Relaxed structures from a DFT study of these cases:
- a 2-atom Pt cluster on bare AlN(10-10)
- a single Pt adatom on bare AlN(10-10)
- a 3-atom Pt cluster on bare AlN(10-10)
- a 4-atom Pt cluster on bare AlN(10-10)
- a 5-atom Pt cluster on bare AlN(10-10)
- a 6-atom Pt cluster on bare AlN(10-10)

They can include metastable forms and reference structures, such as a clean host or a free molecule. Learned potentials proposed many of the starting structures, and made any amorphous part.

A slab (Al48N48Pt4), relaxed in r2SCAN+rVV10 with the first 48 atoms held:
100
Lattice="10.556 0 0 -4.6852 8.7729 0 0 0 27.4" pbc="T T F"
N 8.3 0.931 2
N 0.482 2.393 2
N 3.22 3.856 2
N 5.958 5.318 2
N -1.861 6.78 2
N 0.877 8.242 2
Al 1.306 0.851 2.201
Al 4.044 2.313 2.201
Al 6.782 3.775 2.201
Al -1.037 5.237 2.201
Al 1.701 6.699 2.201
Al 4.439 8.161 2.201
Al 6.656 0.716 2.763
N 3.024 0.928 2.84
Al -1.162 2.178 2.763
N 5.762 2.39 2.84
Al 1.576 3.64 2.763
N -2.057 3.853 2.84
Al 4.313 5.102 2.763
N 0.681 5.315 2.84
Al -3.505 6.564 2.763
N 3.419 6.777 2.84
Al -0.767 8.026 2.763
N -4.399 8.239 2.84
N 6.92 0.221 4.64
N -0.898 1.683 4.64
N 1.84 3.146 4.64
N 4.577 4.608 4.64
N -3.241 6.07 4.64
N -0.503 7.532 4.64
Al -0.01 0.019 4.68
Al 2.728 1.482 4.68
Al 5.466 2.944 4.68
Al -2.352 4.406 4.68
Al 0.386 5.868 4.68
Al 3.124 7.33 4.68
Al 5.277 0.003 5.512
N 1.644 0.218 5.535
Al 8.015 1.465 5.512
N 4.381 1.681 5.535
Al 0.197 2.927 5.512
N 7.119 3.143 5.535
Al 2.935 4.389 5.512
N -0.699 4.605 5.535
Al 5.672 5.852 5.512
N 2.039 6.067 5.535
Al -2.146 7.314 5.512
N 4.776 7.529 5.535
Al 1.363 0.74 7.34
N 8.314 0.962 7.329
Al 4.104 2.21 7.333
N 0.479 2.417 7.321
Al 6.84 3.665 7.344
N 3.207 3.873 7.294
Al -0.988 5.117 7.348
N 5.946 5.335 7.312
Al 1.761 6.585 7.343
N -1.898 6.787 7.336
Al 4.513 8.05 7.346
N 0.861 8.263 7.327
Al 6.659 0.739 8.167
N 3.019 0.936 8.217
Al -1.151 2.226 8.213
N 5.758 2.396 8.222
Al 1.562 3.704 8.187
Al 4.279 5.147 8.172
N 0.65 5.353 8.201
Al 7.007 6.561 8.237
N 3.405 6.821 8.195
Al -0.791 8.031 8.171
N 8.471 3.873 8.254
N -4.389 8.262 8.254
N 4.558 4.592 9.905
N 6.962 0.194 9.999
Al 2.744 1.521 9.994
N -0.847 1.661 10.042
Al 5.476 2.959 10.03
N 1.877 3.181 9.955
N -0.525 7.476 10.017
Al -2.294 4.383 10.125
Al 0.407 5.775 10.084
N 7.281 6.033 10.098
Al 3.169 7.263 10.072
Al 5.824 8.723 10.09
Al 8.02 1.506 10.691
Al -2.2 7.353 10.714
Al 0.602 8.751 10.661
N 4.433 1.563 10.817
N 2.015 6.099 10.835
N 1.67 0.217 10.93
Al 0.253 2.982 10.869
N 7.165 3.069 10.921
N -0.661 4.538 10.891
Al 2.933 4.514 10.896
N 4.782 7.495 10.895
Al 5.517 5.824 10.969
Pt 3.806 2.711 12.449
Pt 1.608 1.475 12.49
Pt 6.026 3.898 12.489
Pt 3.904 5.153 13.155

A slab (Al48N48Pt4, net moment 2 μB), relaxed in r2SCAN+rVV10 with the first 48 atoms held:
100
Lattice="10.556 0 0 -4.6852 8.7729 0 0 0 27.4" pbc="T T F"
N 8.3 0.931 2
N 0.482 2.393 2
N 3.22 3.856 2
N 5.958 5.318 2
N -1.861 6.78 2
N 0.877 8.242 2
Al 1.306 0.851 2.201
Al 4.044 2.313 2.201
Al 6.782 3.775 2.201
Al -1.037 5.237 2.201
Al 1.701 6.699 2.201
Al 4.439 8.161 2.201
Al 6.656 0.716 2.763
N 3.024 0.928 2.84
Al -1.162 2.178 2.763
N 5.762 2.39 2.84
Al 1.576 3.64 2.763
N -2.057 3.853 2.84
Al 4.313 5.102 2.763
N 0.681 5.315 2.84
Al -3.505 6.564 2.763
N 3.419 6.777 2.84
Al -0.767 8.026 2.763
N -4.399 8.239 2.84
N 6.92 0.221 4.64
N -0.898 1.683 4.64
N 1.84 3.146 4.64
N 4.577 4.608 4.64
N -3.241 6.07 4.64
N -0.503 7.532 4.64
Al -0.01 0.019 4.68
Al 2.728 1.482 4.68
Al 5.466 2.944 4.68
Al -2.352 4.406 4.68
Al 0.386 5.868 4.68
Al 3.124 7.33 4.68
Al 5.277 0.003 5.512
N 1.644 0.218 5.535
Al 8.015 1.465 5.512
N 4.381 1.681 5.535
Al 0.197 2.927 5.512
N 7.119 3.143 5.535
Al 2.935 4.389 5.512
N -0.699 4.605 5.535
Al 5.672 5.852 5.512
N 2.039 6.067 5.535
Al -2.146 7.314 5.512
N 4.776 7.529 5.535
Al 1.371 0.732 7.349
N 8.293 0.951 7.327
Al 4.106 2.204 7.342
N 0.475 2.414 7.318
Al 6.841 3.665 7.343
N 3.21 3.876 7.304
N 5.952 5.338 7.301
Al 1.758 6.584 7.342
N -1.883 6.794 7.335
Al 4.505 8.048 7.345
N 0.859 8.257 7.326
Al -0.977 5.123 7.356
Al 6.645 0.729 8.174
N 3.03 0.948 8.232
Al -1.169 2.207 8.182
N 5.761 2.391 8.229
Al 1.564 3.683 8.173
N 8.482 3.868 8.235
Al 4.298 5.158 8.159
N 0.671 5.352 8.243
Al 7.006 6.587 8.219
N 3.39 6.819 8.209
Al -0.789 8.042 8.188
N -4.413 8.269 8.22
N 4.599 4.596 9.885
N 6.918 0.198 10.036
N -0.879 1.653 10.026
Al 5.474 2.965 10.038
N 1.836 3.109 9.966
N 7.293 6.046 10.036
Al 2.696 1.44 10.073
Al -2.318 4.42 10.086
Al 0.417 5.822 10.13
Al 3.179 7.272 10.081
N -0.491 7.51 10.052
Al 5.88 8.721 10.105
Al 5.213 0.104 10.688
Al 7.99 1.531 10.682
Al 0.153 3.037 10.67
Al 2.966 4.368 10.737
Al -2.232 7.403 10.684
N 1.655 0.193 10.87
N 4.371 1.683 10.921
N 7.156 3.113 10.889
N -0.684 4.577 10.875
N 2.08 6.031 10.902
N 4.791 7.492 10.862
Al 5.572 5.847 10.956
Pt 4.035 2.983 12.594
Pt 6.324 4.105 12.559
Pt 3.117 5.502 12.757
Pt 4.716 4.618 14.448

A slab (Al48N48Pt4, net moment 2 μB), relaxed in r2SCAN+rVV10 with the first 48 atoms held:
100
Lattice="10.556 0 0 -4.6852 8.7729 0 0 0 27.4" pbc="T T F"
N 8.3 0.931 2
N 0.482 2.393 2
N 3.22 3.856 2
N 5.958 5.318 2
N -1.861 6.78 2
N 0.877 8.242 2
Al 1.306 0.851 2.201
Al 4.044 2.313 2.201
Al 6.782 3.775 2.201
Al -1.037 5.237 2.201
Al 1.701 6.699 2.201
Al 4.439 8.161 2.201
Al 6.656 0.716 2.763
N 3.024 0.928 2.84
Al -1.162 2.178 2.763
N 5.762 2.39 2.84
Al 1.576 3.64 2.763
N -2.057 3.853 2.84
Al 4.313 5.102 2.763
N 0.681 5.315 2.84
Al -3.505 6.564 2.763
N 3.419 6.777 2.84
Al -0.767 8.026 2.763
N -4.399 8.239 2.84
N 6.92 0.221 4.64
N -0.898 1.683 4.64
N 1.84 3.146 4.64
N 4.577 4.608 4.64
N -3.241 6.07 4.64
N -0.503 7.532 4.64
Al -0.01 0.019 4.68
Al 2.728 1.482 4.68
Al 5.466 2.944 4.68
Al -2.352 4.406 4.68
Al 0.386 5.868 4.68
Al 3.124 7.33 4.68
Al 5.277 0.003 5.512
N 1.644 0.218 5.535
Al 8.015 1.465 5.512
N 4.381 1.681 5.535
Al 0.197 2.927 5.512
N 7.119 3.143 5.535
Al 2.935 4.389 5.512
N -0.699 4.605 5.535
Al 5.672 5.852 5.512
N 2.039 6.067 5.535
Al -2.146 7.314 5.512
N 4.776 7.529 5.535
N 8.298 0.955 7.324
Al 4.1 2.203 7.344
N 0.483 2.419 7.333
Al 6.84 3.667 7.343
N 3.207 3.872 7.303
N 5.951 5.337 7.301
Al 1.753 6.581 7.332
N -1.884 6.794 7.335
Al 4.51 8.053 7.332
N 0.857 8.257 7.324
Al 1.369 0.733 7.359
Al -0.974 5.121 7.357
Al 6.641 0.742 8.156
N 3.021 0.951 8.242
Al -1.165 2.209 8.186
N 5.758 2.395 8.222
Al 1.581 3.687 8.21
N 8.483 3.868 8.237
Al 4.293 5.143 8.162
N 0.673 5.349 8.241
Al 7.006 6.585 8.214
N 3.4 6.815 8.166
Al -0.793 8.047 8.188
N 6.132 8.264 8.242
N 4.591 4.582 9.883
N 6.926 0.206 10.003
N -0.874 1.651 10.038
Al 5.462 2.954 10.04
N 1.86 3.139 10.026
N 7.296 6.05 10.031
Al 3.153 7.288 9.982
N -0.493 7.5 10.042
Al 2.696 1.451 10.097
Al -2.313 4.42 10.088
Al 0.431 5.824 10.122
Al 5.873 8.722 10.128
Al 5.232 0.076 10.678
Al 7.984 1.537 10.67
Al 0.159 3.042 10.68
Al -2.225 7.404 10.684
N 2.106 6.064 10.841
N 1.648 0.187 10.882
N 4.385 1.644 10.9
N 7.156 3.111 10.88
Al 3.004 4.407 10.892
N -0.678 4.584 10.875
Al 5.593 5.808 10.926
N 4.742 7.468 10.861
Pt 3.62 6.143 12.532
Pt 4.08 2.912 12.569
Pt 6.33 4.098 12.551
Pt 4.607 4.737 14.309

A slab (Al48N48Pt4), relaxed in PBEsol with the first 48 atoms held:
100
Lattice="10.556 0 0 -4.6852 8.7729 0 0 0 27.4" pbc="T T F"
N 8.3 0.931 2
N 0.482 2.393 2
N 3.22 3.856 2
N 5.958 5.318 2
N -1.861 6.78 2
N 0.877 8.242 2
Al 1.306 0.851 2.201
Al 4.044 2.313 2.201
Al 6.782 3.775 2.201
Al -1.037 5.237 2.201
Al 1.701 6.699 2.201
Al 4.439 8.161 2.201
Al 6.656 0.716 2.763
N 3.024 0.928 2.84
Al -1.162 2.178 2.763
N 5.762 2.39 2.84
Al 1.576 3.64 2.763
N -2.057 3.853 2.84
Al 4.313 5.102 2.763
N 0.681 5.315 2.84
Al -3.505 6.564 2.763
N 3.419 6.777 2.84
Al -0.767 8.026 2.763
N -4.399 8.239 2.84
N 6.92 0.221 4.64
N -0.898 1.683 4.64
N 1.84 3.146 4.64
N 4.577 4.608 4.64
N -3.241 6.07 4.64
N -0.503 7.532 4.64
Al -0.01 0.019 4.68
Al 2.728 1.482 4.68
Al 5.466 2.944 4.68
Al -2.352 4.406 4.68
Al 0.386 5.868 4.68
Al 3.124 7.33 4.68
Al 5.277 0.003 5.512
N 1.644 0.218 5.535
Al 8.015 1.465 5.512
N 4.381 1.681 5.535
Al 0.197 2.927 5.512
N 7.119 3.143 5.535
Al 2.935 4.389 5.512
N -0.699 4.605 5.535
Al 5.672 5.852 5.512
N 2.039 6.067 5.535
Al -2.146 7.314 5.512
N 4.776 7.529 5.535
Al 1.365 0.738 7.348
N 8.315 0.965 7.334
Al 4.105 2.208 7.342
N 0.48 2.418 7.324
N 3.207 3.873 7.296
N 5.946 5.335 7.315
Al 1.761 6.586 7.346
N -1.902 6.787 7.341
N 0.86 8.264 7.331
Al 6.839 3.663 7.351
Al -0.99 5.116 7.354
Al 4.515 8.051 7.352
Al 6.66 0.739 8.177
N 3.018 0.938 8.236
Al -1.149 2.226 8.226
N 5.758 2.396 8.24
Al 1.563 3.704 8.193
Al 4.28 5.146 8.177
N 0.649 5.356 8.212
N 3.405 6.823 8.206
Al -0.792 8.031 8.183
N 8.468 3.875 8.271
Al 7.006 6.557 8.252
N -4.389 8.262 8.269
N 4.557 4.594 9.913
N 6.965 0.193 10.006
Al 2.742 1.522 10.023
N 1.879 3.189 9.966
N -0.528 7.472 10.027
N -0.837 1.664 10.055
Al 5.479 2.959 10.054
Al -2.294 4.38 10.144
Al 0.406 5.771 10.095
N 7.269 6.029 10.117
Al 3.171 7.261 10.083
Al 5.831 8.721 10.108
Al 8.031 1.495 10.711
Al -2.203 7.347 10.735
Al 0.609 8.737 10.684
N 4.437 1.558 10.862
Al 0.258 2.985 10.895
N -0.664 4.545 10.925
Al 2.93 4.519 10.909
N 2.007 6.113 10.871
N 4.777 7.506 10.929
N 1.668 0.214 10.969
N 7.175 3.062 10.963
Al 5.506 5.822 11
Pt 1.626 1.495 12.501
Pt 3.811 2.717 12.455
Pt 6.034 3.876 12.492
Pt 3.927 5.17 13.135

A slab (Al48N48Pt4), relaxed in rev-vdW-DF2 with the first 48 atoms held:
100
Lattice="10.556 0 0 -4.6852 8.7729 0 0 0 27.4" pbc="T T F"
N 8.3 0.931 2
N 0.482 2.393 2
N 3.22 3.856 2
N 5.958 5.318 2
N -1.861 6.78 2
N 0.877 8.242 2
Al 1.306 0.851 2.201
Al 4.044 2.313 2.201
Al 6.782 3.775 2.201
Al -1.037 5.237 2.201
Al 1.701 6.699 2.201
Al 4.439 8.161 2.201
Al 6.656 0.716 2.763
N 3.024 0.928 2.84
Al -1.162 2.178 2.763
N 5.762 2.39 2.84
Al 1.576 3.64 2.763
N -2.057 3.853 2.84
Al 4.313 5.102 2.763
N 0.681 5.315 2.84
Al -3.505 6.564 2.763
N 3.419 6.777 2.84
Al -0.767 8.026 2.763
N -4.399 8.239 2.84
N 6.92 0.221 4.64
N -0.898 1.683 4.64
N 1.84 3.146 4.64
N 4.577 4.608 4.64
N -3.241 6.07 4.64
N -0.503 7.532 4.64
Al -0.01 0.019 4.68
Al 2.728 1.482 4.68
Al 5.466 2.944 4.68
Al -2.352 4.406 4.68
Al 0.386 5.868 4.68
Al 3.124 7.33 4.68
Al 5.277 0.003 5.512
N 1.644 0.218 5.535
Al 8.015 1.465 5.512
N 4.381 1.681 5.535
Al 0.197 2.927 5.512
N 7.119 3.143 5.535
Al 2.935 4.389 5.512
N -0.699 4.605 5.535
Al 5.672 5.852 5.512
N 2.039 6.067 5.535
Al -2.146 7.314 5.512
N 4.776 7.529 5.535
N 8.313 0.964 7.339
Al 4.105 2.209 7.346
N 0.479 2.419 7.331
N 3.207 3.875 7.305
N 5.945 5.336 7.323
N -1.899 6.788 7.346
N 0.861 8.264 7.336
Al 1.364 0.738 7.353
Al 6.84 3.664 7.357
Al -0.988 5.116 7.36
Al 1.762 6.584 7.354
Al 4.514 8.049 7.358
Al 6.659 0.738 8.19
N 3.017 0.939 8.244
Al -1.151 2.224 8.236
N 5.757 2.397 8.248
Al 1.564 3.701 8.213
Al 4.281 5.144 8.198
N 0.65 5.354 8.226
N 3.405 6.821 8.22
Al -0.791 8.031 8.195
N 8.47 3.876 8.28
Al 7.009 6.559 8.261
N -4.39 8.263 8.278
N 4.558 4.593 9.942
N 6.963 0.193 10.027
Al 2.744 1.519 10.033
N 1.877 3.183 9.991
N -0.525 7.475 10.046
N -0.842 1.662 10.071
Al 5.477 2.957 10.067
Al 0.407 5.773 10.116
N 7.277 6.03 10.129
Al 3.171 7.261 10.104
Al 5.83 8.722 10.122
Al -2.295 4.38 10.158
Al 8.028 1.495 10.745
Al 0.607 8.741 10.719
Al -2.196 7.341 10.771
N 4.434 1.563 10.873
Al 0.254 2.979 10.924
N -0.665 4.544 10.943
N 2.012 6.104 10.886
N 4.782 7.501 10.944
N 1.672 0.214 10.978
N 7.166 3.066 10.97
Al 2.934 4.512 10.95
Al 5.519 5.821 11.024
Pt 3.805 2.705 12.513
Pt 1.59 1.469 12.557
Pt 6.045 3.897 12.551
Pt 3.905 5.17 13.215

A slab (Al48N48Pt4), relaxed in PBEsol with the first 48 atoms held:
100
Lattice="10.556 0 0 -4.6852 8.7729 0 0 0 27.4" pbc="T T F"
N 8.3 0.931 2
N 0.482 2.393 2
N 3.22 3.856 2
N 5.958 5.318 2
N -1.861 6.78 2
N 0.877 8.242 2
Al 1.306 0.851 2.201
Al 4.044 2.313 2.201
Al 6.782 3.775 2.201
Al -1.037 5.237 2.201
Al 1.701 6.699 2.201
Al 4.439 8.161 2.201
Al 6.656 0.716 2.763
N 3.024 0.928 2.84
Al -1.162 2.178 2.763
N 5.762 2.39 2.84
Al 1.576 3.64 2.763
N -2.057 3.853 2.84
Al 4.313 5.102 2.763
N 0.681 5.315 2.84
Al -3.505 6.564 2.763
N 3.419 6.777 2.84
Al -0.767 8.026 2.763
N -4.399 8.239 2.84
N 6.92 0.221 4.64
N -0.898 1.683 4.64
N 1.84 3.146 4.64
N 4.577 4.608 4.64
N -3.241 6.07 4.64
N -0.503 7.532 4.64
Al -0.01 0.019 4.68
Al 2.728 1.482 4.68
Al 5.466 2.944 4.68
Al -2.352 4.406 4.68
Al 0.386 5.868 4.68
Al 3.124 7.33 4.68
Al 5.277 0.003 5.512
N 1.644 0.218 5.535
Al 8.015 1.465 5.512
N 4.381 1.681 5.535
Al 0.197 2.927 5.512
N 7.119 3.143 5.535
Al 2.935 4.389 5.512
N -0.699 4.605 5.535
Al 5.672 5.852 5.512
N 2.039 6.067 5.535
Al -2.146 7.314 5.512
N 4.776 7.529 5.535
N 8.293 0.953 7.33
N 0.477 2.415 7.323
N 3.209 3.876 7.307
N 5.954 5.338 7.302
Al 1.756 6.583 7.345
N -1.887 6.794 7.343
Al 4.507 8.049 7.348
N 0.856 8.256 7.329
Al 1.375 0.73 7.358
Al 4.108 2.203 7.351
Al 6.841 3.663 7.35
Al -0.977 5.123 7.363
Al 6.644 0.728 8.182
Al -1.168 2.208 8.192
N 5.761 2.391 8.246
Al 1.565 3.683 8.185
N 8.481 3.871 8.25
Al 4.298 5.158 8.163
Al 7.003 6.582 8.236
N 3.39 6.821 8.214
Al -0.789 8.041 8.202
N -4.414 8.269 8.236
N 3.03 0.95 8.252
N 0.671 5.355 8.261
N 4.602 4.596 9.887
N 6.912 0.193 10.041
N -0.869 1.65 10.033
N 1.835 3.108 9.982
Al 2.697 1.439 10.1
Al 5.478 2.966 10.064
Al -2.32 4.422 10.104
N 7.275 6.044 10.06
Al 3.174 7.27 10.081
N -0.492 7.511 10.069
Al 5.888 8.72 10.12
Al 0.424 5.824 10.151
Al 5.209 0.113 10.708
Al 8.001 1.51 10.696
Al 0.148 3.043 10.683
Al -2.236 7.399 10.703
Al 2.972 4.359 10.758
N 1.653 0.195 10.91
N 7.173 3.097 10.913
N -0.688 4.588 10.911
N 2.088 6.036 10.929
N 4.775 7.51 10.897
N 4.366 1.695 10.971
Al 5.539 5.839 11.006
Pt 4.097 3.022 12.605
Pt 6.392 4.096 12.555
Pt 3.243 5.609 12.705
Pt 4.789 4.671 14.415

A slab (Al48N48Pt4), relaxed in rev-vdW-DF2 with the first 48 atoms held:
100
Lattice="10.556 0 0 -4.6852 8.7729 0 0 0 27.4" pbc="T T F"
N 8.3 0.931 2
N 0.482 2.393 2
N 3.22 3.856 2
N 5.958 5.318 2
N -1.861 6.78 2
N 0.877 8.242 2
Al 1.306 0.851 2.201
Al 4.044 2.313 2.201
Al 6.782 3.775 2.201
Al -1.037 5.237 2.201
Al 1.701 6.699 2.201
Al 4.439 8.161 2.201
Al 6.656 0.716 2.763
N 3.024 0.928 2.84
Al -1.162 2.178 2.763
N 5.762 2.39 2.84
Al 1.576 3.64 2.763
N -2.057 3.853 2.84
Al 4.313 5.102 2.763
N 0.681 5.315 2.84
Al -3.505 6.564 2.763
N 3.419 6.777 2.84
Al -0.767 8.026 2.763
N -4.399 8.239 2.84
N 6.92 0.221 4.64
N -0.898 1.683 4.64
N 1.84 3.146 4.64
N 4.577 4.608 4.64
N -3.241 6.07 4.64
N -0.503 7.532 4.64
Al -0.01 0.019 4.68
Al 2.728 1.482 4.68
Al 5.466 2.944 4.68
Al -2.352 4.406 4.68
Al 0.386 5.868 4.68
Al 3.124 7.33 4.68
Al 5.277 0.003 5.512
N 1.644 0.218 5.535
Al 8.015 1.465 5.512
N 4.381 1.681 5.535
Al 0.197 2.927 5.512
N 7.119 3.143 5.535
Al 2.935 4.389 5.512
N -0.699 4.605 5.535
Al 5.672 5.852 5.512
N 2.039 6.067 5.535
Al -2.146 7.314 5.512
N 4.776 7.529 5.535
N 8.293 0.953 7.336
N 0.476 2.415 7.33
N 3.209 3.877 7.315
N 5.952 5.339 7.311
N -1.885 6.795 7.347
N 0.858 8.257 7.335
Al 1.373 0.73 7.363
Al 4.106 2.202 7.355
Al 6.842 3.663 7.355
Al -0.976 5.122 7.368
Al 1.758 6.582 7.353
Al 4.507 8.048 7.355
Al 6.645 0.728 8.195
Al -1.168 2.206 8.206
Al 1.566 3.682 8.2
Al 4.299 5.154 8.183
Al 7.006 6.583 8.244
N 3.391 6.82 8.229
Al -0.788 8.041 8.213
N -4.414 8.269 8.249
N 3.029 0.95 8.261
N 5.76 2.392 8.253
N 8.482 3.87 8.259
N 0.67 5.353 8.271
N 4.602 4.595 9.917
N 1.839 3.111 10.004
N 6.916 0.195 10.062
Al 2.7 1.439 10.113
N -0.872 1.651 10.055
Al 5.477 2.96 10.072
Al -2.318 4.417 10.118
N 7.284 6.044 10.072
Al 3.175 7.271 10.101
N -0.492 7.511 10.085
Al 5.885 8.721 10.141
Al 0.419 5.823 10.166
Al 5.217 0.1 10.746
Al 8 1.512 10.738
Al 0.155 3.034 10.725
Al -2.232 7.396 10.74
Al 2.972 4.362 10.797
N 1.654 0.195 10.926
N 7.163 3.103 10.931
N -0.688 4.582 10.928
N 2.083 6.035 10.938
N 4.781 7.5 10.916
N 4.371 1.69 10.977
Al 5.559 5.839 11.019
Pt 6.385 4.106 12.616
Pt 4.078 2.993 12.666
Pt 3.187 5.594 12.779
Pt 4.762 4.658 14.499

A slab (Al48N48Pt5), relaxed in r2SCAN+rVV10 with the first 48 atoms held:
101
Lattice="10.556 0 0 -4.6852 8.7729 0 0 0 27.4" pbc="T T F"
N 8.3 0.931 2
N 0.482 2.393 2
N 3.22 3.856 2
N 5.958 5.318 2
N -1.861 6.78 2
N 0.877 8.242 2
Al 1.306 0.851 2.201
Al 4.044 2.313 2.201
Al 6.782 3.775 2.201
Al -1.037 5.237 2.201
Al 1.701 6.699 2.201
Al 4.439 8.161 2.201
Al 6.656 0.716 2.763
N 3.024 0.928 2.84
Al -1.162 2.178 2.763
N 5.762 2.39 2.84
Al 1.576 3.64 2.763
N -2.057 3.853 2.84
Al 4.313 5.102 2.763
N 0.681 5.315 2.84
Al -3.505 6.564 2.763
N 3.419 6.777 2.84
Al -0.767 8.026 2.763
N -4.399 8.239 2.84
N 6.92 0.221 4.64
N -0.898 1.683 4.64
N 1.84 3.146 4.64
N 4.577 4.608 4.64
N -3.241 6.07 4.64
N -0.503 7.532 4.64
Al -0.01 0.019 4.68
Al 2.728 1.482 4.68
Al 5.466 2.944 4.68
Al -2.352 4.406 4.68
Al 0.386 5.868 4.68
Al 3.124 7.33 4.68
Al 5.277 0.003 5.512
N 1.644 0.218 5.535
Al 8.015 1.465 5.512
N 4.381 1.681 5.535
Al 0.197 2.927 5.512
N 7.119 3.143 5.535
Al 2.935 4.389 5.512
N -0.699 4.605 5.535
Al 5.672 5.852 5.512
N 2.039 6.067 5.535
Al -2.146 7.314 5.512
N 4.776 7.529 5.535
Al 1.366 0.744 7.345
N 8.291 0.957 7.34
Al 4.099 2.203 7.345
N 0.47 2.408 7.303
Al 6.833 3.658 7.349
N 3.214 3.873 7.304
Al -0.989 5.126 7.322
N 5.941 5.339 7.34
Al 1.767 6.597 7.322
N -1.876 6.801 7.318
Al 4.508 8.053 7.349
N 0.868 8.266 7.318
Al 6.628 0.75 8.203
N 3.01 0.953 8.235
Al -1.147 2.209 8.218
N 5.732 2.416 8.248
Al 1.566 3.658 8.172
N -2.062 3.873 8.218
Al 4.279 5.107 8.218
N 0.673 5.331 8.165
Al -3.517 6.607 8.203
N 3.405 6.793 8.218
Al -0.79 8.07 8.184
N -4.404 8.277 8.248
N 1.848 3.129 9.916
Al 0.389 5.863 9.923
N 6.944 0.206 10.021
Al 8.152 4.353 10.033
N 7.314 6.042 10.021
Al 3.196 7.344 10.033
N -0.496 7.519 9.954
Al 2.748 1.444 10.076
N -0.848 1.697 10.057
Al 5.482 2.91 10.117
N 4.539 4.573 10.056
Al -4.675 8.76 10.117
Al 7.986 1.575 10.674
Al 5.597 5.937 10.674
N -0.699 4.594 10.78
N 2.048 6.06 10.78
N 1.7 0.098 10.943
N 4.45 1.568 10.943
N 7.132 3.114 10.878
Al -2.093 7.243 10.905
N 4.793 7.503 10.878
Al 0.621 8.693 10.905
Al 0.296 2.964 10.978
Al 2.849 4.327 10.978
Pt 1.33 1.417 12.526
Pt 3.558 2.608 12.526
Pt -0.917 5.56 12.505
Pt 1.365 6.778 12.505
Pt 1.379 4.007 13.14

A slab (Al48N48Pt5, net moment 2 μB), relaxed in r2SCAN+rVV10 with the first 48 atoms held:
101
Lattice="10.556 0 0 -4.6852 8.7729 0 0 0 27.4" pbc="T T F"
N 8.3 0.931 2
N 0.482 2.393 2
N 3.22 3.856 2
N 5.958 5.318 2
N -1.861 6.78 2
N 0.877 8.242 2
Al 1.306 0.851 2.201
Al 4.044 2.313 2.201
Al 6.782 3.775 2.201
Al -1.037 5.237 2.201
Al 1.701 6.699 2.201
Al 4.439 8.161 2.201
Al 6.656 0.716 2.763
N 3.024 0.928 2.84
Al -1.162 2.178 2.763
N 5.762 2.39 2.84
Al 1.576 3.64 2.763
N -2.057 3.853 2.84
Al 4.313 5.102 2.763
N 0.681 5.315 2.84
Al -3.505 6.564 2.763
N 3.419 6.777 2.84
Al -0.767 8.026 2.763
N -4.399 8.239 2.84
N 6.92 0.221 4.64
N -0.898 1.683 4.64
N 1.84 3.146 4.64
N 4.577 4.608 4.64
N -3.241 6.07 4.64
N -0.503 7.532 4.64
Al -0.01 0.019 4.68
Al 2.728 1.482 4.68
Al 5.466 2.944 4.68
Al -2.352 4.406 4.68
Al 0.386 5.868 4.68
Al 3.124 7.33 4.68
Al 5.277 0.003 5.512
N 1.644 0.218 5.535
Al 8.015 1.465 5.512
N 4.381 1.681 5.535
Al 0.197 2.927 5.512
N 7.119 3.143 5.535
Al 2.935 4.389 5.512
N -0.699 4.605 5.535
Al 5.672 5.852 5.512
N 2.039 6.067 5.535
Al -2.146 7.314 5.512
N 4.776 7.529 5.535
Al 1.373 0.737 7.348
N 8.294 0.952 7.316
Al 4.105 2.204 7.344
N 0.466 2.412 7.327
Al 6.841 3.665 7.341
N 3.205 3.873 7.306
N 5.953 5.337 7.298
Al 1.756 6.586 7.336
N -1.88 6.795 7.339
Al 4.504 8.056 7.333
N 0.863 8.26 7.321
Al -0.977 5.12 7.358
Al 6.648 0.75 8.176
N 3.028 0.95 8.242
Al 9.363 2.207 8.205
N 5.755 2.403 8.226
Al 1.562 3.679 8.185
N 8.475 3.875 8.239
Al 4.304 5.142 8.158
N 0.672 5.352 8.243
Al 7.013 6.572 8.217
N 3.406 6.81 8.196
Al -0.781 8.046 8.19
N 6.143 8.257 8.223
N 4.616 4.589 9.888
N 6.901 0.21 9.981
N 9.664 1.658 10.018
N 1.839 3.112 9.988
N 7.281 6.033 10.043
Al 3.107 7.294 10.008
Al 0.054 0.024 10.052
Al 2.712 1.448 10.092
Al 5.508 2.941 10.051
Al -2.324 4.376 10.102
Al 0.412 5.821 10.125
N -0.489 7.514 10.059
Al 5.227 0.113 10.693
Al 0.139 3.031 10.669
Al -2.227 7.39 10.682
Al 2.98 4.371 10.766
N 4.804 7.509 10.812
N 1.666 0.185 10.874
Al 8.038 1.384 10.947
N 4.377 1.693 10.949
N 7.185 3.05 10.917
N -0.686 4.581 10.88
N 2.094 6.021 10.856
Al 5.597 5.775 10.978
Pt 4.084 8.275 12.491
Pt 4.056 3.066 12.602
Pt 6.386 4.095 12.557
Pt 3.241 5.755 12.713
Pt 4.786 4.78 14.404
